Relaxed structures: amorphous N55Si40H5 at 2.577 g/cm³

A learned potential made each cell by melting and quenching, and DFT then relaxed it at 0 K.

A cell of the glass, at a fixed density (H5N57Si41), relaxed in r2SCAN+rVV10:
103
Lattice="10.7999 0 0 0 10.7999 0 0 0 10.7999" pbc="T T T"
N 9.773 1.511 0.157
N 4.894 5.539 0.355
N 1.724 3.087 0.547
N 2.063 5.847 0.473
Si 5.927 4.138 0.628
N 7.68 4.699 0.569
Si 5.203 7.273 0.703
N 6.914 7.397 0.754
Si 10.073 7.798 0.899
N 10.664 9.442 0.852
N 7.001 0.858 1.216
Si 8.649 1.554 1.428
N 10.63 6.49 1.899
Si 1.414 5.917 2.098
N 4.46 7.927 2.111
Si 2.142 2.924 2.235
N 6.154 3.93 2.34
Si 7.81 4.419 2.316
Si 7.486 7.81 2.328
N 9.16 8.319 2.504
Si 10.21 9.791 2.518
N 9.404 0.451 2.566
N 8.725 2.89 2.655
Si 6.525 0.2 2.792
N 1.816 1.279 2.769
N 1.471 4.378 2.884
N 6.633 9.196 2.917
N 3.749 2.862 3.074
N 8.076 6.088 3.052
N 4.751 0.079 3.177
Si 9.64 6.759 3.344
N 2.024 7.06 3.309
Si 4.949 9.142 3.301
Si 3.717 7.076 3.404
Si 4.958 4.028 3.527
Si 3.463 1.229 3.597
N 4.561 5.693 3.826
N 0.597 9.662 3.81
Si 8.971 1.5 3.863
H 1.596 4.486 3.891
Si 1.04 0.616 4.201
N 7.361 0.881 4.198
Si 1.11 8.061 4.465
N 4.206 8.257 4.59
N 10.499 6.992 4.843
N 10.338 1.289 4.929
H 7.214 9.106 4.959
N 2.543 1.044 5.113
N 5.641 4.033 5.131
Si 5.223 5.695 5.49
N 6.586 9.413 5.698
Si 6.748 0.363 5.78
N 1.921 8.313 6.01
N 5.454 1.355 6.228
Si 3.633 7.953 6.212
N 3.783 6.191 6.422
N 6.565 6.459 6.4
Si 5.442 2.998 6.468
Si 2.634 2.07 6.561
Si 10.552 6.344 6.622
Si 10.557 1.361 6.69
N 3.659 3.477 6.772
N 8.048 0.585 6.916
N 1.017 2.556 6.878
N 1.056 5.199 6.974
Si 6.413 8.23 6.964
N 9.332 5.215 7.143
N 0.605 10.685 7.246
Si 2.81 5.007 7.263
N 6.9 3.543 7.415
Si 7.592 5.247 7.405
Si 1.059 8.985 7.364
N 4.719 8.577 7.474
N 9.548 2.474 7.622
N 10.519 7.85 7.639
Si 10.745 3.842 7.654
Si 7.868 2.122 7.835
N 3.043 1.189 7.968
N 7.633 8.717 8.134
H 4.01 1.04 8.255
Si 7.998 10.445 8.395
Si 1.805 0.186 8.529
N 2.341 9.343 8.606
Si 9.227 8.266 8.801
H 6.205 6.206 8.938
N 2.884 5.068 9.041
N 7.197 5.966 8.958
Si 4.111 9.141 9.08
N 7.276 1.056 9.185
N 9.413 9.934 9.283
N 0.356 3.757 9.399
N 4.967 10.486 9.839
N 0.986 0.746 9.88
H 4.711 2.893 9.886
N 4.21 7.7 10.115
Si 1.688 4.463 10.236
Si 3.498 6.102 10.264
N 9.284 7.231 10.277
Si 6.038 0.98 10.422
Si 0.451 2.304 10.407
Si 10.387 10.707 10.448
Si 7.833 6.217 10.531
N 5.422 2.678 10.589

A cell of the glass, at a fixed density (H5N57Si42), relaxed in r2SCAN+rVV10:
104
Lattice="10.8514 0 0 0 10.8514 0 0 0 10.8514" pbc="T T T"
H 2.085 0.856 0.333
Si 5.103 2.682 0.344
N 6.171 6.121 0.338
Si 7.361 9.821 0.422
N 6.82 2.527 0.623
Si 4.466 5.853 0.627
H 4.908 9.949 0.615
N 9.638 2.68 0.696
N 4.169 4.17 0.731
N 9.136 6.255 0.791
N 5.694 9.403 0.964
N 3.943 1.727 1.204
Si 2.357 7.473 1.185
Si 0.36 2.038 1.299
N 1.951 9.072 1.306
Si 7.484 5.958 1.482
Si 8.096 2.872 1.738
Si 3.089 3.205 1.728
N 1.111 6.346 1.788
N 1.362 3.416 1.932
N 3.974 6.873 2.04
N 8.24 9.961 1.966
Si 5.421 8.132 2.058
Si 10.258 6.557 2.172
N 0.138 0.581 2.305
N 7.505 4.462 2.43
N 7.002 7.407 2.353
Si 1.599 10.091 2.605
Si 9.327 0.258 2.897
Si 4.089 1.322 2.876
Si 1.059 4.894 2.87
N 9.72 7.939 3.026
Si 8.112 8.558 3.011
N 8.245 1.687 3.076
N 3.71 2.932 3.343
N 3.068 10.845 3.268
N 10.313 5.322 3.462
N 5.459 0.634 3.636
N 4.808 8.495 3.613
Si 4.108 6.871 3.887
Si 6.756 4.68 4.031
N 5.081 5.365 4.016
N 1.148 9.187 4.029
N 2.245 5.037 4.138
Si 4.43 10.098 4.111
Si 6.885 1.462 4.252
Si 3.752 4.219 4.421
Si 10.416 8.742 4.396
N 9.49 10.261 4.466
N 7.507 8.684 4.697
N 6.466 3.099 4.822
H 1.665 9.524 4.836
N 7.815 5.859 4.864
Si 9.793 5.872 5.23
N 3.09 7.173 5.315
Si 6.941 7.232 5.284
Si 1.584 6.004 5.496
N 7.156 0.435 5.646
Si 8.249 9.959 5.678
N 10.051 7.738 5.773
N 4.416 9.891 5.829
N 3.936 3.879 6.081
Si 5.541 3.212 6.324
N 5.587 7.168 6.273
Si 4.107 8.233 6.337
Si 5.716 0.046 6.636
N 9.445 4.929 6.838
N 5.085 1.649 6.953
N 1.449 5.056 7.047
N 6.386 4.471 7.297
Si 10.137 8.343 7.429
N 8.726 9.45 7.381
Si 2.926 4.29 7.471
Si 5.44 5.916 7.534
N 0.646 9.547 7.729
H 10.594 2.265 7.791
H 0.173 10.453 7.802
Si 10.793 5.353 7.878
N 3.259 8.359 7.923
Si 8.002 4.53 7.995
N 6.082 10.029 7.962
N 3.837 5.591 8.052
Si 2.284 9.73 8.134
Si 4.128 1.678 8.4
N 2.831 2.879 8.473
N 2.752 0.431 8.613
N 10.412 7.01 8.556
Si 7.525 9.787 8.713
N 10.846 2.062 8.758
N 5.517 7.074 8.818
N 8.188 3 8.991
Si 3.794 7.045 8.986
N 7.966 5.891 9.125
Si 1.639 1.786 9.167
N 10.398 4.669 9.465
N 5.319 2.064 9.589
Si 9.768 3.061 9.769
Si 6.836 7.012 9.803
Si 7.077 1.863 9.857
Si 9.511 6.13 9.88
N 7.634 0.209 10.028
N 7.635 8.558 10.033
N 3.275 6.85 10.587
N 1.397 1.527 10.841

A cell of the glass, at a fixed density (H5N57Si41), relaxed in r2SCAN+rVV10:
103
Lattice="10.7999 0 0 0 10.7999 0 0 0 10.7999" pbc="T T T"
N 9.286 0.795 0.141
N 8.704 3.736 0.081
Si 5.233 6.226 0.138
N 4.449 0.116 0.486
N 4.479 7.718 0.626
Si 7.448 7.973 0.752
N 8.98 8.779 0.874
Si 5.101 9.379 0.92
Si 10.718 1.235 1.036
Si 4.996 1.664 0.957
N 6.713 1.822 1.075
Si 2.823 7.514 1.075
N 2.22 9.122 1.086
N 5.218 5.132 1.497
N 2.29 3.686 1.638
Si 9.404 4.099 1.665
N 10.484 2.732 1.91
H 6.944 2.233 1.977
Si 3.996 3.975 2.14
N 0.129 10.644 2.088
N 6.848 7.435 2.351
Si 9.622 9.386 2.412
N 4.594 2.33 2.486
Si 6.656 5.693 2.462
N 2.315 6.787 2.539
Si 1.317 9.459 2.505
N 8.012 4.554 2.584
N 10.738 5.164 2.562
N 5.262 9.485 2.637
Si 0.905 3.699 2.711
N 0.05 8.234 2.851
H 4.812 10.298 3.041
Si 0.656 6.65 3.193
N 8.459 9.97 3.418
Si 5.875 8.245 3.667
N 4.191 4.351 3.809
N 2.437 9.316 3.877
Si 2.822 7.575 4.034
Si 5.009 2.781 4.083
N 6.504 5.599 4.222
Si 7.621 4.32 4.272
N 4.483 7.245 4.304
N 1.022 3.256 4.432
N 6.749 2.816 4.593
Si 4.876 5.603 4.738
N 1.433 6.864 4.907
Si 8.027 9.89 4.998
N 6.56 8.903 5.155
N 3.924 2.267 5.314
Si 2.163 2.279 5.415
Si 10.349 3.362 5.415
N 8.945 4.415 5.366
Si 2.569 10.026 5.436
N 1.475 0.643 5.49
N 9.563 1.785 5.46
Si 7.773 1.932 5.772
N 7.132 0.358 5.925
N 9.509 9.871 6.019
Si 10.585 0.508 6.089
N 4.102 10.462 6.152
N 4.63 4.946 6.312
Si 5.795 10.079 6.267
Si 1.334 7.366 6.647
Si 4.025 3.351 6.698
N 2.536 8.691 6.67
N 2.31 3.195 6.911
N 10.569 3.854 7.114
H 5.081 5.417 7.094
N 7.728 2.906 7.234
Si 8.857 4.24 7.179
N 10.646 8.017 7.303
N 1.773 5.993 7.726
Si 9.856 9.502 7.716
Si 3.684 9.671 7.714
N 0.036 0.249 7.801
Si 1.289 4.252 7.791
N 5.544 9.721 8.008
N 4.857 2.802 8.065
Si 6.559 2.536 8.421
N 8.472 5.347 8.428
H 8.98 6.232 8.374
N 8.537 9.581 8.914
N 2.587 10.058 9.078
Si 1.063 0.277 9.203
Si 6.828 10.11 9.209
N 7.007 1.13 9.339
Si 2.494 5.842 9.338
Si 4.76 3.798 9.536
N 1.814 4.205 9.511
N 6.468 3.84 9.58
N 4.218 5.478 9.677
Si 7.741 4.902 9.965
N 0.25 9.71 9.978
Si 1.741 8.925 10.229
N 2.05 7.195 10.304
Si 9.393 9.896 10.417
N 1.214 1.532 10.546
H 3.678 0.125 10.623
Si 7.947 1.879 10.712
N 4.015 2.799 10.733
N 7.043 6.378 10.732
N 6.532 9.247 10.739
Si 2.235 3 10.77

A cell of the glass, at a fixed density (H6N58Si42), relaxed in r2SCAN+rVV10:
106
Lattice="10.8787 0 0 0 10.8787 0 0 0 10.8787" pbc="T T T"
N 8.857 5.554 0.06
Si 5.042 6.51 0.33
Si 8.539 3.894 0.362
N 8.239 8.315 0.378
N 2.454 8.447 0.447
N 4.439 3.311 0.542
N 10.474 3.709 0.521
Si 10.555 5.614 0.459
Si 2.945 4.314 0.589
N 6.342 1.353 0.903
Si 5.9 10.516 1.247
Si 5.815 2.878 1.637
N 7.374 3.867 1.664
N 0.079 6.656 1.716
H 1.079 6.802 1.828
N 1.826 4.348 1.899
N 5.241 6.717 1.925
Si 2.957 9.109 2.046
H 0.842 10.164 2.008
N 4.477 9.974 2.123
Si 0.285 3.433 2.17
Si 8.104 8.373 2.194
N 6.954 9.675 2.395
N 1.771 10.304 2.407
N 0.57 1.842 2.478
H 2.151 4.797 2.757
N 8.41 6.559 2.801
Si 8.137 4.825 2.996
Si 1.779 0.977 3.091
N 9.876 4.216 3.135
Si 10.082 7.018 3.122
N 9.543 8.697 3.233
N 5.099 2.96 3.258
N 2.876 7.877 3.326
Si 4.565 7.073 3.431
Si 5.574 9.856 3.583
N 5.393 8.318 4.298
N 2.777 1.423 4.424
Si 4.553 1.697 4.442
N 7.145 4.443 4.444
N 5.511 0.362 4.495
Si 5.445 4.174 4.464
N 0.348 6.789 4.468
N 4.593 5.718 4.575
Si 1.721 7.944 4.701
Si 10.33 3.817 4.803
Si 9.766 9.186 4.88
H 8.064 10.791 4.87
N 1.027 3.517 5.091
H 5.961 8.07 5.106
N 9.122 2.647 5.31
N 0.67 9.233 5.298
N 8.99 10.672 5.289
Si 1.603 2.089 5.679
N 9.44 5.059 5.729
Si 8.113 3.974 5.788
N 4.912 3.047 5.878
Si 10.254 6.515 5.901
N 0.404 0.907 6.141
Si 9.574 1.224 6.077
N 9.276 7.953 6.11
Si 4.328 6.364 6.185
N 2.832 7.641 6.177
Si 0.672 10.183 6.73
N 3.201 5.197 6.94
Si 3.623 3.539 7.118
N 5.562 6.966 7.078
N 2.489 2.235 7.198
N 0.445 6.289 7.258
Si 2.113 6.456 7.34
N 7.455 3.587 7.365
N 2.147 10.248 7.639
Si 6.004 2.692 7.737
Si 3.151 8.835 7.749
N 9.169 1.494 7.768
Si 9.063 8.395 7.772
N 10.235 9.79 7.952
N 4.716 9.299 8.325
Si 2.18 0.958 8.428
Si 8.825 3.052 8.389
Si 5.943 7.912 8.374
N 4.633 3.356 8.506
N 7.508 8.803 8.53
N 6.24 1.218 8.709
N 10.295 4.002 8.732
Si 10.528 5.787 8.694
N 2.544 7.5 8.666
N 9.167 6.909 8.773
Si 9.904 0.392 8.869
Si 5.079 10.817 9.147
N 0.582 1.306 9.296
N 3.615 0.918 9.483
Si 0.528 3.033 9.838
Si 3.849 2.633 9.899
N 8.081 2.843 9.98
N 6.205 6.875 9.956
N 8.61 0.12 10.065
N 0.732 6.086 10.068
Si 7.691 9.536 10.119
Si 7.272 1.307 10.205
N 2.223 3.367 10.154
Si 8.059 6.911 10.204
Si 2.249 7.031 10.289
N 6.07 10.106 10.457
H 2.08 9.26 10.825
N 3.445 5.897 10.851

A cell of the glass, at a fixed density (H5N57Si42), relaxed in r2SCAN+rVV10:
104
Lattice="10.8514 0 0 0 10.8514 0 0 0 10.8514" pbc="T T T"
Si 2.794 7.842 0.016
Si 0.562 1.858 0.177
N 2.282 9.476 0.359
N 5.458 4.851 0.697
N 7.624 8.693 0.904
N 10.018 2.467 1.012
Si 3.792 5.269 1.135
N 1.947 1.403 1.249
Si 7.146 4.732 1.165
Si 6.153 9.708 1.207
N 4.774 2.295 1.273
N 3.336 6.985 1.396
H 10.476 9.928 1.42
Si 3.137 2.593 1.779
Si 1.885 10.419 1.831
N 7.423 3.123 1.865
Si 6.145 1.988 2.232
N 5.544 8.423 2.238
N 0.191 10.19 2.225
N 6.315 0.236 2.262
N 7.604 5.966 2.295
Si 7.156 7.669 2.287
Si 8.984 2.442 2.43
N 3.027 4.327 2.36
Si 3.934 8.065 2.853
N 8.731 0.803 3.123
N 2.88 9.763 3.161
Si 10.119 10.789 3.542
N 3.082 2.252 3.636
Si 7.136 0.442 3.809
N 7.856 7.759 3.906
H 3.939 1.842 4.015
N 6.418 2.032 4.036
N 9.069 3.324 4.042
Si 2.799 4.068 4.032
Si 8.054 5.995 4.04
N 3.821 7.216 4.275
N 0.387 0.847 4.524
N 1.193 3.595 4.623
Si 1.701 1.887 4.723
N 6.819 4.914 4.777
Si 7.423 3.228 4.853
N 9.632 9.823 4.959
Si 2.756 10.115 4.983
Si 10.336 4.016 5.078
N 9.524 5.672 5.137
Si 8.17 8.906 5.174
N 6.952 10.216 5.191
N 3.806 4.563 5.353
Si 5.445 5.324 5.715
N 4.202 9.544 5.72
N 2.65 0.889 5.804
Si 4.065 7.783 5.833
N 1.304 9.484 5.838
Si 0.012 10.666 5.887
Si 5.621 10.336 6.364
N 5.446 6.891 6.524
N 7.491 2.851 6.614
N 8.147 7.857 6.577
N 10.314 3.39 6.7
Si 9.34 6.527 6.695
N 5.201 1.094 6.98
Si 3.583 4.128 7.032
N 2.753 7.536 7.033
Si 1.23 8.288 7.003
N 5.347 4.241 7.171
Si 3.467 1.056 7.363
N 10.826 7.133 7.408
N 10.609 0.603 7.457
Si 8.769 3.658 7.495
Si 6.017 2.539 7.627
Si 6.669 7.765 7.573
N 3.03 2.683 7.795
N 8.659 5.365 7.839
N 5.854 9.31 7.784
H 5.638 4.715 8.028
Si 10.697 2.34 8.088
N 2.873 5.084 8.263
Si 2.931 6.781 8.568
N 0.734 9.131 8.692
N 3.273 10.656 8.678
N 9.21 2.725 8.847
Si 10.357 10.444 8.872
Si 4.674 9.467 9.114
Si 2.43 3.632 9.21
N 7.192 7.291 9.181
Si 0.16 7.436 9.168
N 5.721 2.756 9.278
N 8.82 9.861 9.38
N 0.947 2.815 9.48
Si 8.335 5.932 9.452
N 3.936 7.92 9.515
H 8.189 10.657 9.555
Si 1.87 10.24 9.691
N 1.671 6.922 9.814
N 9.554 7.19 10.004
N 0.46 0.348 10.098
Si 8.26 8.384 10.149
Si 8.415 2.678 10.42
H 5.321 0.314 10.509
N 8.068 4.64 10.549
N 5.39 10.143 10.561
Si 5.009 3.341 10.666
N 3.28 3.879 10.72

A cell of the glass, at a fixed density (H5N57Si41), relaxed in r2SCAN+rVV10:
103
Lattice="10.7999 0 0 0 10.7999 0 0 0 10.7999" pbc="T T T"
N 7.812 7.424 0.079
N 10.338 5.999 0.28
H 0.084 6.839 0.442
N 3.663 1.067 0.488
N 8.651 1.748 0.507
Si 8.637 5.953 0.49
Si 10.4 2.112 0.739
Si 0.407 4.562 0.683
N 9.991 9.192 0.71
N 2.019 5.292 0.777
Si 0.8 9.85 0.784
N 0.781 0.827 1.005
N 6.408 3.342 0.989
Si 7.758 0.325 1.141
Si 4.868 4.173 1.107
N 5.152 8.792 1.083
Si 4.593 10.533 1.354
N 6.093 0.639 1.648
N 4.571 5.842 1.609
Si 2.365 1.066 1.802
N 10.66 3.396 1.956
Si 2.875 5.914 2.181
Si 6.015 2.244 2.299
N 8.613 5.791 2.264
Si 4.789 7.53 2.342
N 4.545 3.154 2.544
N 0.755 9.415 2.539
Si 9.796 9.443 2.489
N 3.232 10.442 2.484
N 8.801 0.096 2.552
N 3.031 7.612 2.589
H 7.914 5.185 2.694
N 1.999 2.193 3.14
Si 2.313 9.101 3.212
Si 0.347 2.822 3.533
N 2.604 4.928 3.643
Si 9.352 6.643 3.644
N 9.037 8.382 3.616
Si 3.279 3.255 3.72
N 6.955 2.107 3.768
N 5.61 7.668 3.802
Si 8.44 1.051 3.992
N 0.313 6.686 4.069
N 9.865 1.97 4.504
Si 1.297 5.378 4.753
N 0.518 3.877 4.937
N 8.598 6.059 4.997
N 2.188 8.961 5.01
Si 5.975 2.785 5.054
N 7.998 10.638 5.148
N 4.18 2.772 5.188
Si 8.665 8.977 5.233
Si 0.839 7.81 5.378
Si 5.658 8.121 5.403
N 6.471 4.341 5.459
H 5.694 4.961 5.679
N 4.989 9.759 5.678
Si 10.248 2.962 6.015
Si 7.934 5.038 6.097
N 10.199 8.628 6.083
Si 6.518 10.589 6.103
N 1.562 6.371 6.215
H 4.147 6.541 6.205
Si 3.296 9.759 6.217
N 5.999 1.545 6.321
N 7.236 8.549 6.258
N 2.839 0.632 6.566
N 4.905 7.098 6.603
Si 4.175 1.735 6.658
N 8.979 3.817 6.846
N 0.371 2.302 7.343
Si 1.494 0.972 7.675
N 7.513 5.544 7.695
Si 10.451 8.891 7.778
N 3.288 8.988 7.83
N 6.86 10.648 7.83
H 6.768 6.143 8.016
Si 1.748 6.33 7.958
Si 7.272 8.987 8.014
Si 6.375 1.489 8.11
N 0.777 10.244 8.073
Si 4.425 7.692 8.194
N 4.685 1.803 8.409
N 0.835 7.751 8.406
Si 8.133 4.172 8.468
N 1.63 4.761 8.725
N 8.936 8.837 8.656
Si 0.948 3.166 8.812
N 7.332 2.66 8.931
N 3.33 6.516 8.919
Si 1.882 9.101 8.884
N 2.156 1.947 8.986
N 5.948 8.224 8.988
Si 3.656 2.104 9.827
Si 2.869 5.141 9.965
N 8.285 4.565 10.223
N 0.119 3.257 10.317
N 3.928 3.804 10.423
Si 8.782 8.822 10.404
N 1.974 9.306 10.536
Si 7.647 3.025 10.642
Si 6.389 8.498 10.713
N 7.472 9.896 10.767
